Relaxed structures from a DFT study of these cases:
- a 2-atom Ru cluster on bare NiAl(110)
- a single Ru adatom on bare NiAl(110)
- a 3-atom Ru cluster on bare NiAl(110)
- a 4-atom Ru cluster on bare NiAl(110)
- a 5-atom Ru cluster on bare NiAl(110)
- a 6-atom Ru cluster on bare NiAl(110)

They can include metastable forms and reference structures, such as a clean host or a free molecule. Learned potentials proposed many of the starting structures, and made any amorphous part.

A slab (Al32Ni32Ru, net moment 2.5 μB), relaxed in r2SCAN+rVV10 with the first 32 atoms held:
65
Lattice="11.4299 0 0 -5.7149 8.0822 0 0 0 24.6" pbc="T T F"
Al 1.429 0 2
Al 4.286 0 2
Al 7.144 0 2
Al 10.001 0 2
Ni 0 2.021 2
Ni 2.858 2.021 2
Ni 5.715 2.021 2
Ni 8.572 2.021 2
Al -1.429 4.041 2
Al 1.429 4.041 2
Al 4.286 4.041 2
Al 7.144 4.041 2
Ni -2.858 6.062 2
Ni 0 6.062 2
Ni 2.858 6.062 2
Ni 5.715 6.062 2
Ni 0 0 4.021
Ni 2.858 0 4.021
Ni 5.715 0 4.021
Ni 8.572 0 4.021
Al -1.429 2.021 4.021
Al 1.429 2.021 4.021
Al 4.286 2.021 4.021
Al 7.144 2.021 4.021
Ni -2.858 4.041 4.021
Ni 0 4.041 4.021
Ni 2.858 4.041 4.021
Ni 5.715 4.041 4.021
Al -4.286 6.062 4.021
Al -1.429 6.062 4.021
Al 1.429 6.062 4.021
Al 4.286 6.062 4.021
Al 1.429 0 6.035
Al 4.287 0.019 6.03
Al 7.144 0 6.032
Ni -0.011 2.005 6.008
Ni 2.856 2.038 6.04
Ni 5.716 2.037 6.041
Ni 8.583 2.005 6.009
Al -1.429 4.041 6.016
Al 1.392 4.042 5.997
Al 7.181 4.041 5.997
Ni 2.856 6.045 6.041
Ni 5.716 6.045 6.04
Ni -2.847 6.078 6.009
Ni -0.011 6.077 6.009
Al 4.286 8.063 6.03
Al 4.286 4.041 6.155
Ni 2.864 0.02 7.937
Ni 5.712 0.019 7.937
Ni -2.806 4.043 7.934
Ni -0.051 4.04 7.934
Ni 2.861 8.063 7.937
Ni 5.708 8.063 7.937
Ni 2.569 4.04 8.019
Ni 6.003 4.043 8.019
Al 10 2 8.143
Al -1.428 6.083 8.143
Al 1.376 1.982 8.158
Al 4.288 2.033 8.152
Al 7.196 1.984 8.157
Al 4.285 6.049 8.152
Al -4.234 6.101 8.158
Al 1.377 6.099 8.158
Ru 4.286 4.041 9.637

A slab (Al32Ni32Ru, net moment 1.8 μB), relaxed in RPBE with the first 32 atoms held:
65
Lattice="11.4299 0 0 -5.7149 8.0822 0 0 0 24.6" pbc="T T F"
Al 1.429 0 2
Al 4.286 0 2
Al 7.144 0 2
Al 10.001 0 2
Ni 0 2.021 2
Ni 2.858 2.021 2
Ni 5.715 2.021 2
Ni 8.572 2.021 2
Al -1.429 4.041 2
Al 1.429 4.041 2
Al 4.286 4.041 2
Al 7.144 4.041 2
Ni -2.858 6.062 2
Ni 0 6.062 2
Ni 2.858 6.062 2
Ni 5.715 6.062 2
Ni 0 0 4.021
Ni 2.858 0 4.021
Ni 5.715 0 4.021
Ni 8.572 0 4.021
Al -1.429 2.021 4.021
Al 1.429 2.021 4.021
Al 4.286 2.021 4.021
Al 7.144 2.021 4.021
Ni -2.858 4.041 4.021
Ni 0 4.041 4.021
Ni 2.858 4.041 4.021
Ni 5.715 4.041 4.021
Al -4.286 6.062 4.021
Al -1.429 6.062 4.021
Al 1.429 6.062 4.021
Al 4.286 6.062 4.021
Al 1.429 0 6.11
Al 4.286 0.022 6.106
Al 7.144 0 6.109
Ni -0.012 2.004 6.07
Ni 2.859 2.038 6.11
Ni 5.714 2.038 6.11
Ni 8.584 2.005 6.07
Al -1.429 4.041 6.09
Al 1.395 4.042 6.078
Al 7.177 4.041 6.078
Ni 2.859 6.045 6.11
Ni 5.714 6.045 6.109
Ni -2.846 6.078 6.07
Ni -0.012 6.078 6.07
Al 4.286 8.061 6.106
Al 4.286 4.041 6.233
Ni 2.866 0.032 8.085
Ni 5.707 0.031 8.085
Ni -2.796 4.042 8.08
Ni -0.061 4.041 8.08
Ni 2.865 8.052 8.085
Ni 5.707 8.051 8.085
Ni 2.565 4.041 8.182
Ni 6.008 4.042 8.182
Al 1.366 1.981 8.302
Al 7.206 1.981 8.303
Al 10.001 1.993 8.293
Al 4.287 2.053 8.317
Al 4.286 6.03 8.317
Al -4.224 6.102 8.302
Al -1.429 6.09 8.293
Al 1.366 6.102 8.303
Ru 4.286 4.041 9.839

A slab (Al32Ni32Ru2, net moment 2.6 μB), relaxed in r2SCAN+rVV10 with the first 32 atoms held:
66
Lattice="11.4299 0 0 -5.7149 8.0822 0 0 0 24.6" pbc="T T F"
Al 1.429 0 2
Al 4.286 0 2
Al 7.144 0 2
Al 10.001 0 2
Ni 0 2.021 2
Ni 2.858 2.021 2
Ni 5.715 2.021 2
Ni 8.572 2.021 2
Al -1.429 4.041 2
Al 1.429 4.041 2
Al 4.286 4.041 2
Al 7.144 4.041 2
Ni -2.858 6.062 2
Ni 0 6.062 2
Ni 2.858 6.062 2
Ni 5.715 6.062 2
Ni 0 0 4.021
Ni 2.858 0 4.021
Ni 5.715 0 4.021
Ni 8.572 0 4.021
Al -1.429 2.021 4.021
Al 1.429 2.021 4.021
Al 4.286 2.021 4.021
Al 7.144 2.021 4.021
Ni -2.858 4.041 4.021
Ni 0 4.041 4.021
Ni 2.858 4.041 4.021
Ni 5.715 4.041 4.021
Al -4.286 6.062 4.021
Al -1.429 6.062 4.021
Al 1.429 6.062 4.021
Al 4.286 6.062 4.021
Al 1.411 0.001 6.029
Al 4.216 0 5.982
Al 7.214 0 5.981
Al 10.019 0 6.029
Ni 0 2.036 6.016
Ni 2.852 2.032 6.038
Ni 8.578 2.032 6.037
Al 4.292 4.027 6.039
Al 7.138 4.027 6.039
Al -1.424 4.056 6.039
Al 1.423 4.056 6.039
Ni 5.715 6.046 6.016
Ni -2.863 6.05 6.037
Ni 2.863 6.05 6.037
Ni 5.715 2.003 6.053
Ni 0 6.08 6.052
Ni 5.716 -0.001 7.715
Ni 0 0 7.95
Ni -2.857 4.042 7.943
Ni 2.857 4.041 7.943
Ni 5.715 4.023 7.949
Ni -0.001 4.059 7.949
Ni 2.788 -0.001 7.97
Ni 8.64 0.001 7.97
Al -1.416 2.033 8.137
Al 1.416 2.033 8.137
Al 7.131 6.05 8.137
Al 4.299 6.05 8.137
Al 4.27 2.025 8.235
Al 7.16 2.026 8.237
Al -1.445 6.058 8.237
Al 1.445 6.057 8.236
Ru 4.562 0.002 9.829
Ru 6.866 0 9.83

A slab (Al32Ni32Ru2, net moment 3.8 μB), relaxed in r2SCAN+rVV10 with the first 32 atoms held:
66
Lattice="11.4299 0 0 -5.7149 8.0822 0 0 0 24.6" pbc="T T F"
Al 1.429 0 2
Al 4.286 0 2
Al 7.144 0 2
Al 10.001 0 2
Ni 0 2.021 2
Ni 2.858 2.021 2
Ni 5.715 2.021 2
Ni 8.572 2.021 2
Al -1.429 4.041 2
Al 1.429 4.041 2
Al 4.286 4.041 2
Al 7.144 4.041 2
Ni -2.858 6.062 2
Ni 0 6.062 2
Ni 2.858 6.062 2
Ni 5.715 6.062 2
Ni 0 0 4.021
Ni 2.858 0 4.021
Ni 5.715 0 4.021
Ni 8.572 0 4.021
Al -1.429 2.021 4.021
Al 1.429 2.021 4.021
Al 4.286 2.021 4.021
Al 7.144 2.021 4.021
Ni -2.858 4.041 4.021
Ni 0 4.041 4.021
Ni 2.858 4.041 4.021
Ni 5.715 4.041 4.021
Al -4.286 6.062 4.021
Al -1.429 6.062 4.021
Al 1.429 6.062 4.021
Al 4.286 6.062 4.021
Al 9.973 0 6.028
Ni -0.001 2.006 6.018
Ni 2.881 2.013 6.015
Ni 5.727 2.031 6.001
Ni 8.544 2.035 5.998
Al 4.3 4.052 6.013
Al 7.138 4.069 6.024
Ni 0.008 6.035 6.018
Ni 2.84 6.044 6.01
Al -1.386 8.074 5.992
Al 1.422 8.073 6.011
Al 1.424 0.001 6.117
Al -1.426 4.042 6.063
Al 1.417 4.026 6.054
Ni -2.857 6.085 6.057
Ni 5.716 6.096 6.055
Ni 2.924 4.055 7.919
Ni 5.717 4.067 7.933
Ni 8.511 4.08 7.948
Ni 0.038 8.066 7.933
Ni 2.766 8.055 7.934
Ni 3.103 0.022 7.98
Ni -0.006 3.976 8.048
Ni 11.197 0.015 8.079
Al 1.578 2.037 8.059
Al 7.107 2.032 8.134
Al 9.834 2.039 8.062
Al 4.364 2.055 8.144
Al 1.412 6.017 8.142
Al 4.245 6.049 8.136
Al -1.391 6.022 8.157
Al 7.108 6.092 8.176
Ru 0.004 1.824 9.841
Ru -4.152 8.064 9.767

A slab (Al32Ni32Ru2, net moment 3.1 μB), relaxed in r2SCAN+rVV10 with the first 32 atoms held:
66
Lattice="11.4299 0 0 -5.7149 8.0822 0 0 0 24.6" pbc="T T F"
Al 1.429 0 2
Al 4.286 0 2
Al 7.144 0 2
Al 10.001 0 2
Ni 0 2.021 2
Ni 2.858 2.021 2
Ni 5.715 2.021 2
Ni 8.572 2.021 2
Al -1.429 4.041 2
Al 1.429 4.041 2
Al 4.286 4.041 2
Al 7.144 4.041 2
Ni -2.858 6.062 2
Ni 0 6.062 2
Ni 2.858 6.062 2
Ni 5.715 6.062 2
Ni 0 0 4.021
Ni 2.858 0 4.021
Ni 5.715 0 4.021
Ni 8.572 0 4.021
Al -1.429 2.021 4.021
Al 1.429 2.021 4.021
Al 4.286 2.021 4.021
Al 7.144 2.021 4.021
Ni -2.858 4.041 4.021
Ni 0 4.041 4.021
Ni 2.858 4.041 4.021
Ni 5.715 4.041 4.021
Al -4.286 6.062 4.021
Al -1.429 6.062 4.021
Al 1.429 6.062 4.021
Al 4.286 6.062 4.021
Al 1.389 0.002 5.986
Al 7.184 0.002 5.986
Al 10.001 0 6.005
Ni -0.012 2.034 6.006
Ni 2.852 2.004 6.042
Ni 5.72 2.004 6.042
Ni 8.584 2.034 6.007
Al 1.427 4.042 6.02
Al 4.286 4.023 6.024
Al 7.145 4.042 6.02
Al -1.429 4.065 6.025
Ni 2.869 6.05 6.007
Ni 5.704 6.05 6.006
Ni -2.865 6.084 6.044
Ni 0.007 6.084 6.044
Al 4.286 0.001 6.191
Ni 8.639 0.001 7.925
Ni 11.364 0.002 7.925
Ni 0.006 4.047 7.928
Ni 2.847 4.039 7.924
Ni 5.726 4.039 7.924
Ni 8.566 4.048 7.928
Ni -3.186 8.076 8.02
Ni 0.329 8.076 8.02
Al -1.429 2.044 8.137
Al 4.287 2.083 8.143
Al -1.429 6.017 8.149
Al 4.287 6.04 8.137
Al 1.38 2.062 8.152
Al 7.192 2.062 8.152
Al 1.479 6.019 8.152
Al 7.093 6.019 8.152
Ru 4.286 0.053 9.536
Ru 4.26 0.501 11.695

A slab (Al32Ni32Ru2, net moment 2 μB), relaxed in RPBE with the first 32 atoms held:
66
Lattice="11.4299 0 0 -5.7149 8.0822 0 0 0 24.6" pbc="T T F"
Al 1.429 0 2
Al 4.286 0 2
Al 7.144 0 2
Al 10.001 0 2
Ni 0 2.021 2
Ni 2.858 2.021 2
Ni 5.715 2.021 2
Ni 8.572 2.021 2
Al -1.429 4.041 2
Al 1.429 4.041 2
Al 4.286 4.041 2
Al 7.144 4.041 2
Ni -2.858 6.062 2
Ni 0 6.062 2
Ni 2.858 6.062 2
Ni 5.715 6.062 2
Ni 0 0 4.021
Ni 2.858 0 4.021
Ni 5.715 0 4.021
Ni 8.572 0 4.021
Al -1.429 2.021 4.021
Al 1.429 2.021 4.021
Al 4.286 2.021 4.021
Al 7.144 2.021 4.021
Ni -2.858 4.041 4.021
Ni 0 4.041 4.021
Ni 2.858 4.041 4.021
Ni 5.715 4.041 4.021
Al -4.286 6.062 4.021
Al -1.429 6.062 4.021
Al 1.429 6.062 4.021
Al 4.286 6.062 4.021
Al 1.411 0 6.109
Al 4.222 0 6.055
Al 7.208 0 6.054
Al 10.019 0 6.11
Ni 0 2.037 6.08
Ni 2.852 2.031 6.108
Ni 5.715 2.005 6.128
Ni 8.578 2.031 6.108
Al 4.291 4.026 6.118
Al 7.139 4.027 6.118
Al -1.424 4.056 6.118
Al 1.424 4.056 6.118
Ni 5.715 6.045 6.08
Ni -2.863 6.052 6.107
Ni 0 6.078 6.127
Ni 2.863 6.052 6.108
Ni 5.717 -0.001 7.858
Ni 0 0 8.102
Ni 2.793 0 8.123
Ni 8.635 0.001 8.123
Ni -2.857 4.042 8.093
Ni 2.857 4.041 8.093
Ni 5.715 4.018 8.1
Ni 0 4.064 8.1
Al -1.415 2.035 8.29
Al 1.415 2.035 8.29
Al 4.3 6.048 8.29
Al 7.13 6.048 8.291
Al 4.272 2.022 8.412
Al 7.158 2.022 8.413
Al -1.443 6.061 8.413
Al 1.443 6.06 8.413
Ru 4.553 0.001 10.033
Ru 6.876 0.001 10.034

A slab (Al32Ni32Ru2, net moment 3 μB), relaxed in RPBE with the first 32 atoms held:
66
Lattice="11.4299 0 0 -5.7149 8.0822 0 0 0 24.6" pbc="T T F"
Al 1.429 0 2
Al 4.286 0 2
Al 7.144 0 2
Al 10.001 0 2
Ni 0 2.021 2
Ni 2.858 2.021 2
Ni 5.715 2.021 2
Ni 8.572 2.021 2
Al -1.429 4.041 2
Al 1.429 4.041 2
Al 4.286 4.041 2
Al 7.144 4.041 2
Ni -2.858 6.062 2
Ni 0 6.062 2
Ni 2.858 6.062 2
Ni 5.715 6.062 2
Ni 0 0 4.021
Ni 2.858 0 4.021
Ni 5.715 0 4.021
Ni 8.572 0 4.021
Al -1.429 2.021 4.021
Al 1.429 2.021 4.021
Al 4.286 2.021 4.021
Al 7.144 2.021 4.021
Ni -2.858 4.041 4.021
Ni 0 4.041 4.021
Ni 2.858 4.041 4.021
Ni 5.715 4.041 4.021
Al -4.286 6.062 4.021
Al -1.429 6.062 4.021
Al 1.429 6.062 4.021
Al 4.286 6.062 4.021
Al 1.401 0.002 6.08
Al 7.172 0.002 6.08
Al 10.001 0 6.086
Ni -0.012 2.034 6.069
Ni 2.859 2.007 6.114
Ni 5.714 2.007 6.114
Ni 8.584 2.034 6.07
Al 1.427 4.042 6.098
Al 4.286 4.022 6.099
Al 7.146 4.043 6.098
Al -1.429 4.066 6.101
Ni 2.868 6.05 6.071
Ni 5.704 6.05 6.071
Ni -2.858 6.082 6.115
Ni 0.001 6.082 6.115
Al 4.286 0.001 6.268
Ni 8.642 0.003 8.076
Ni 11.361 0.003 8.076
Ni 2.855 4.028 8.068
Ni 5.717 4.028 8.068
Ni -2.855 4.059 8.073
Ni -0.002 4.059 8.073
Ni -3.154 8.077 8.193
Ni 0.297 8.077 8.192
Al -1.429 2.048 8.297
Al 4.286 2.042 8.32
Al 1.375 2.061 8.301
Al 7.198 2.061 8.302
Al 1.484 6.022 8.303
Al 4.286 6.038 8.297
Al 7.089 6.022 8.303
Al -1.429 6.058 8.322
Ru 4.287 0.052 9.834
Ru 4.277 0.436 12.025

A slab (Al32Ni32Ru3, net moment 6.1 μB), relaxed in r2SCAN+rVV10 with the first 32 atoms held:
67
Lattice="11.4299 0 0 -5.7149 8.0822 0 0 0 24.6" pbc="T T F"
Al 1.429 0 2
Al 4.286 0 2
Al 7.144 0 2
Al 10.001 0 2
Ni 0 2.021 2
Ni 2.858 2.021 2
Ni 5.715 2.021 2
Ni 8.572 2.021 2
Al -1.429 4.041 2
Al 1.429 4.041 2
Al 4.286 4.041 2
Al 7.144 4.041 2
Ni -2.858 6.062 2
Ni 0 6.062 2
Ni 2.858 6.062 2
Ni 5.715 6.062 2
Ni 0 0 4.021
Ni 2.858 0 4.021
Ni 5.715 0 4.021
Ni 8.572 0 4.021
Al -1.429 2.021 4.021
Al 1.429 2.021 4.021
Al 4.286 2.021 4.021
Al 7.144 2.021 4.021
Ni -2.858 4.041 4.021
Ni 0 4.041 4.021
Ni 2.858 4.041 4.021
Ni 5.715 4.041 4.021
Al -4.286 6.062 4.021
Al -1.429 6.062 4.021
Al 1.429 6.062 4.021
Al 4.286 6.062 4.021
Al 4.243 0.004 6.029
Al 7.187 0.006 6.022
Ni 0.001 2.03 6.009
Ni 2.825 2.027 6.024
Ni 5.713 2.011 6.03
Ni 8.605 2.03 6.02
Al -1.417 4.064 6.025
Al 1.419 4.063 6.025
Ni 5.714 6.045 6.033
Ni -2.867 6.062 6.048
Al -4.305 8.078 6.023
Al 4.304 8.077 6.021
Al 4.291 4.037 6.06
Al 7.136 4.037 6.061
Ni 0.002 6.099 6.068
Ni 2.864 6.062 6.054
Ni 5.722 0.126 7.873
Ni -2.802 4.068 7.94
Ni 0.001 4.059 7.94
Ni 2.802 4.066 7.944
Ni 5.713 8.067 7.946
Ni 8.681 0.009 7.998
Ni 5.711 4.009 8.034
Ni -2.973 8.079 8.007
Al -1.38 2.037 8.143
Al 1.381 2.035 8.147
Al 4.136 2.039 8.108
Al 7.289 2.05 8.108
Al 4.294 6.037 8.171
Al 7.126 6.034 8.165
Al -1.413 6.071 8.177
Al 1.414 6.074 8.191
Ru 5.71 1.869 9.916
Ru -1.366 7.905 9.927
Ru 1.383 7.928 9.928

A slab (Al32Ni32Ru3, net moment 5.9 μB), relaxed in r2SCAN+rVV10 with the first 32 atoms held:
67
Lattice="11.4299 0 0 -5.7149 8.0822 0 0 0 24.6" pbc="T T F"
Al 1.429 0 2
Al 4.286 0 2
Al 7.144 0 2
Al 10.001 0 2
Ni 0 2.021 2
Ni 2.858 2.021 2
Ni 5.715 2.021 2
Ni 8.572 2.021 2
Al -1.429 4.041 2
Al 1.429 4.041 2
Al 4.286 4.041 2
Al 7.144 4.041 2
Ni -2.858 6.062 2
Ni 0 6.062 2
Ni 2.858 6.062 2
Ni 5.715 6.062 2
Ni 0 0 4.021
Ni 2.858 0 4.021
Ni 5.715 0 4.021
Ni 8.572 0 4.021
Al -1.429 2.021 4.021
Al 1.429 2.021 4.021
Al 4.286 2.021 4.021
Al 7.144 2.021 4.021
Ni -2.858 4.041 4.021
Ni 0 4.041 4.021
Ni 2.858 4.041 4.021
Ni 5.715 4.041 4.021
Al -4.286 6.062 4.021
Al -1.429 6.062 4.021
Al 1.429 6.062 4.021
Al 4.286 6.062 4.021
Al 4.242 0.007 6.029
Al 7.189 0.007 6.026
Ni -0.001 2.031 6.002
Ni 2.823 2.029 6.013
Ni 5.716 2.009 6.025
Ni 8.607 2.029 6.015
Al -1.418 4.068 6.018
Al 1.418 4.068 6.019
Ni 5.714 6.045 6.027
Ni -2.865 6.066 6.043
Ni 2.866 6.065 6.041
Al -4.307 8.077 6.012
Al 4.306 8.078 6.013
Al 4.292 4.037 6.054
Al 7.138 4.038 6.054
Ni 0 6.105 6.064
Ni 5.722 0.122 7.882
Ni -2.801 4.074 7.934
Ni -0.001 4.067 7.929
Ni 2.802 4.073 7.933
Ni 5.714 8.071 7.932
Ni 2.716 0.016 7.998
Ni 8.707 0.012 7.998
Ni 5.715 4.006 8.028
Al -1.378 2.045 8.133
Al 1.376 2.047 8.132
Al 4.139 2.05 8.094
Al 7.293 2.051 8.094
Al 4.3 6.038 8.157
Al 7.131 6.039 8.159
Al -1.415 6.078 8.174
Al 1.415 6.074 8.173
Ru 5.717 1.831 9.914
Ru -1.43 7.943 9.891
Ru 1.427 7.934 9.897

A slab (Al32Ni32Ru3, net moment 7.2 μB), relaxed in r2SCAN+rVV10 with the first 32 atoms held:
67
Lattice="11.4299 0 0 -5.7149 8.0822 0 0 0 24.6" pbc="T T F"
Al 1.429 0 2
Al 4.286 0 2
Al 7.144 0 2
Al 10.001 0 2
Ni 0 2.021 2
Ni 2.858 2.021 2
Ni 5.715 2.021 2
Ni 8.572 2.021 2
Al -1.429 4.041 2
Al 1.429 4.041 2
Al 4.286 4.041 2
Al 7.144 4.041 2
Ni -2.858 6.062 2
Ni 0 6.062 2
Ni 2.858 6.062 2
Ni 5.715 6.062 2
Ni 0 0 4.021
Ni 2.858 0 4.021
Ni 5.715 0 4.021
Ni 8.572 0 4.021
Al -1.429 2.021 4.021
Al 1.429 2.021 4.021
Al 4.286 2.021 4.021
Al 7.144 2.021 4.021
Ni -2.858 4.041 4.021
Ni 0 4.041 4.021
Ni 2.858 4.041 4.021
Ni 5.715 4.041 4.021
Al -4.286 6.062 4.021
Al -1.429 6.062 4.021
Al 1.429 6.062 4.021
Al 4.286 6.062 4.021
Al 1.421 0.005 6.034
Al 10.012 0.008 6.032
Ni 0.002 2.029 6.042
Ni 2.864 2.014 6.034
Ni 5.713 2.002 6.03
Ni 8.565 2.016 6.031
Al -1.46 4.035 6.016
Al 1.463 4.037 6.005
Al 4.295 4.033 6.036
Al 7.131 4.034 6.034
Ni -0.001 6.04 6.033
Ni -2.87 6.063 6.029
Ni 2.873 6.067 6.028
Ni 5.715 6.059 6.019
Al -1.425 8.078 6.046
Al 1.424 8.08 6.047
Ni 2.819 0.012 7.94
Ni 8.617 0.02 7.936
Ni 0.02 3.907 7.859
Ni 5.711 4.036 7.948
Ni -0.001 0.006 7.959
Ni 5.713 0.002 8.022
Ni 2.89 4.032 7.99
Ni 8.521 4.03 7.99
Al 7.132 2.01 8.15
Al -1.489 6.084 8.079
Al 1.488 6.101 8.074
Al 4.304 6.063 8.145
Al 7.121 6.065 8.146
Al 1.455 1.996 8.207
Al 4.292 2.011 8.153
Al 9.981 2.006 8.202
Ru -1.241 4.356 9.927
Ru 1.242 4.415 9.941
Ru -0.014 6.562 10.077

A slab (Al32Ni32Ru3, net moment 5.9 μB), relaxed in r2SCAN+rVV10 with the first 32 atoms held:
67
Lattice="11.4299 0 0 -5.7149 8.0822 0 0 0 24.6" pbc="T T F"
Al 1.429 0 2
Al 4.286 0 2
Al 7.144 0 2
Al 10.001 0 2
Ni 0 2.021 2
Ni 2.858 2.021 2
Ni 5.715 2.021 2
Ni 8.572 2.021 2
Al -1.429 4.041 2
Al 1.429 4.041 2
Al 4.286 4.041 2
Al 7.144 4.041 2
Ni -2.858 6.062 2
Ni 0 6.062 2
Ni 2.858 6.062 2
Ni 5.715 6.062 2
Ni 0 0 4.021
Ni 2.858 0 4.021
Ni 5.715 0 4.021
Ni 8.572 0 4.021
Al -1.429 2.021 4.021
Al 1.429 2.021 4.021
Al 4.286 2.021 4.021
Al 7.144 2.021 4.021
Ni -2.858 4.041 4.021
Ni 0 4.041 4.021
Ni 2.858 4.041 4.021
Ni 5.715 4.041 4.021
Al -4.286 6.062 4.021
Al -1.429 6.062 4.021
Al 1.429 6.062 4.021
Al 4.286 6.062 4.021
Al 1.356 4.041 5.948
Al 1.435 0.014 6.031
Al 4.285 0.027 6.027
Ni -0.018 2.007 6.024
Ni 5.741 2.025 6.034
Ni 8.58 2.004 6.02
Al -1.442 4.041 6.006
Al 7.179 4.042 6.006
Ni -2.849 6.078 6.021
Ni -0.017 6.075 6.027
Ni 5.74 6.058 6.035
Al 1.434 8.069 6.031
Al 4.285 8.055 6.026
Ni 2.848 2.049 6.062
Al 4.337 4.041 6.112
Ni 2.847 6.033 6.064
Ni 2.631 4.034 7.825
Ni 2.866 0.019 7.941
Ni 5.717 0.008 7.93
Ni -2.809 4.041 7.935
Ni 2.865 8.064 7.939
Ni 5.719 8.075 7.929
Ni -0.063 4.039 7.958
Ni 5.983 4.04 8.041
Al 10.003 1.996 8.146
Al -1.426 6.085 8.146
Al 1.384 1.97 8.236
Al 4.319 2.008 8.154
Al 7.188 1.983 8.163
Al -4.241 6.099 8.163
Al 1.387 6.114 8.24
Al 4.319 6.078 8.153
Ru 4.171 4.053 9.649
Ru 1.535 4.066 9.938
Ru 3.079 4.15 11.731

A slab (Al32Ni32Ru3, net moment 4.3 μB), relaxed in RPBE with the first 32 atoms held:
67
Lattice="11.4299 0 0 -5.7149 8.0822 0 0 0 24.6" pbc="T T F"
Al 1.429 0 2
Al 4.286 0 2
Al 7.144 0 2
Al 10.001 0 2
Ni 0 2.021 2
Ni 2.858 2.021 2
Ni 5.715 2.021 2
Ni 8.572 2.021 2
Al -1.429 4.041 2
Al 1.429 4.041 2
Al 4.286 4.041 2
Al 7.144 4.041 2
Ni -2.858 6.062 2
Ni 0 6.062 2
Ni 2.858 6.062 2
Ni 5.715 6.062 2
Ni 0 0 4.021
Ni 2.858 0 4.021
Ni 5.715 0 4.021
Ni 8.572 0 4.021
Al -1.429 2.021 4.021
Al 1.429 2.021 4.021
Al 4.286 2.021 4.021
Al 7.144 2.021 4.021
Ni -2.858 4.041 4.021
Ni 0 4.041 4.021
Ni 2.858 4.041 4.021
Ni 5.715 4.041 4.021
Al -4.286 6.062 4.021
Al -1.429 6.062 4.021
Al 1.429 6.062 4.021
Al 4.286 6.062 4.021
Al 4.242 0.008 6.105
Al 7.188 0.008 6.101
Ni 0 2.033 6.067
Ni 2.824 2.031 6.084
Ni 5.715 2.006 6.097
Ni 8.606 2.032 6.084
Al 4.294 4.034 6.138
Al 7.136 4.035 6.138
Al -1.417 4.069 6.098
Al 1.417 4.069 6.098
Ni 5.714 6.045 6.088
Ni -2.865 6.063 6.114
Ni 0 6.106 6.146
Ni 2.866 6.062 6.114
Al -4.305 8.078 6.09
Al 4.304 8.078 6.091
Ni 5.722 0.13 8.024
Ni -2.8 4.079 8.085
Ni 0 4.076 8.084
Ni 2.801 4.077 8.084
Ni 5.714 8.069 8.079
Ni 2.709 0.007 8.152
Ni 8.714 0.006 8.152
Ni 5.714 3.998 8.2
Al -1.375 2.048 8.288
Al 1.373 2.049 8.288
Al 4.13 2.041 8.252
Al 7.302 2.044 8.252
Al 4.305 6.031 8.312
Al 7.124 6.031 8.313
Al -1.411 6.091 8.344
Al 1.412 6.089 8.345
Ru 5.716 1.841 10.103
Ru -1.439 7.955 10.09
Ru 1.437 7.95 10.096

A slab (Al32Ni32Ru3, net moment 4.8 μB), relaxed in RPBE with the first 32 atoms held:
67
Lattice="11.4299 0 0 -5.7149 8.0822 0 0 0 24.6" pbc="T T F"
Al 1.429 0 2
Al 4.286 0 2
Al 7.144 0 2
Al 10.001 0 2
Ni 0 2.021 2
Ni 2.858 2.021 2
Ni 5.715 2.021 2
Ni 8.572 2.021 2
Al -1.429 4.041 2
Al 1.429 4.041 2
Al 4.286 4.041 2
Al 7.144 4.041 2
Ni -2.858 6.062 2
Ni 0 6.062 2
Ni 2.858 6.062 2
Ni 5.715 6.062 2
Ni 0 0 4.021
Ni 2.858 0 4.021
Ni 5.715 0 4.021
Ni 8.572 0 4.021
Al -1.429 2.021 4.021
Al 1.429 2.021 4.021
Al 4.286 2.021 4.021
Al 7.144 2.021 4.021
Ni -2.858 4.041 4.021
Ni 0 4.041 4.021
Ni 2.858 4.041 4.021
Ni 5.715 4.041 4.021
Al -4.286 6.062 4.021
Al -1.429 6.062 4.021
Al 1.429 6.062 4.021
Al 4.286 6.062 4.021
Al 1.359 4.041 6.022
Al 1.435 0.013 6.111
Al 4.285 0.027 6.105
Ni -0.015 2.005 6.097
Ni 2.85 2.04 6.13
Ni 5.734 2.021 6.104
Ni 8.581 2.004 6.084
Al -1.44 4.041 6.091
Al 7.173 4.042 6.093
Ni 2.849 6.041 6.138
Ni -2.848 6.079 6.084
Ni -0.013 6.077 6.101
Ni 5.733 6.062 6.106
Al 1.434 8.07 6.111
Al 4.284 8.056 6.104
Al 4.336 4.041 6.152
Ni 2.68 4.034 7.912
Ni 2.869 0.031 8.091
Ni 5.713 0.015 8.076
Ni -2.814 4.042 8.083
Ni -0.047 4.04 8.109
Ni 2.868 8.054 8.088
Ni 5.716 8.071 8.075
Ni 5.923 4.04 8.177
Al 7.185 1.989 8.309
Al 10.003 1.998 8.296
Al -4.244 6.094 8.308
Al -1.427 6.085 8.296
Al 1.394 1.987 8.441
Al 4.306 2.048 8.352
Al 4.307 6.041 8.353
Al 1.395 6.1 8.453
Ru 4.116 4.064 9.958
Ru 1.616 4.07 10.135
Ru 2.98 4.224 12.077
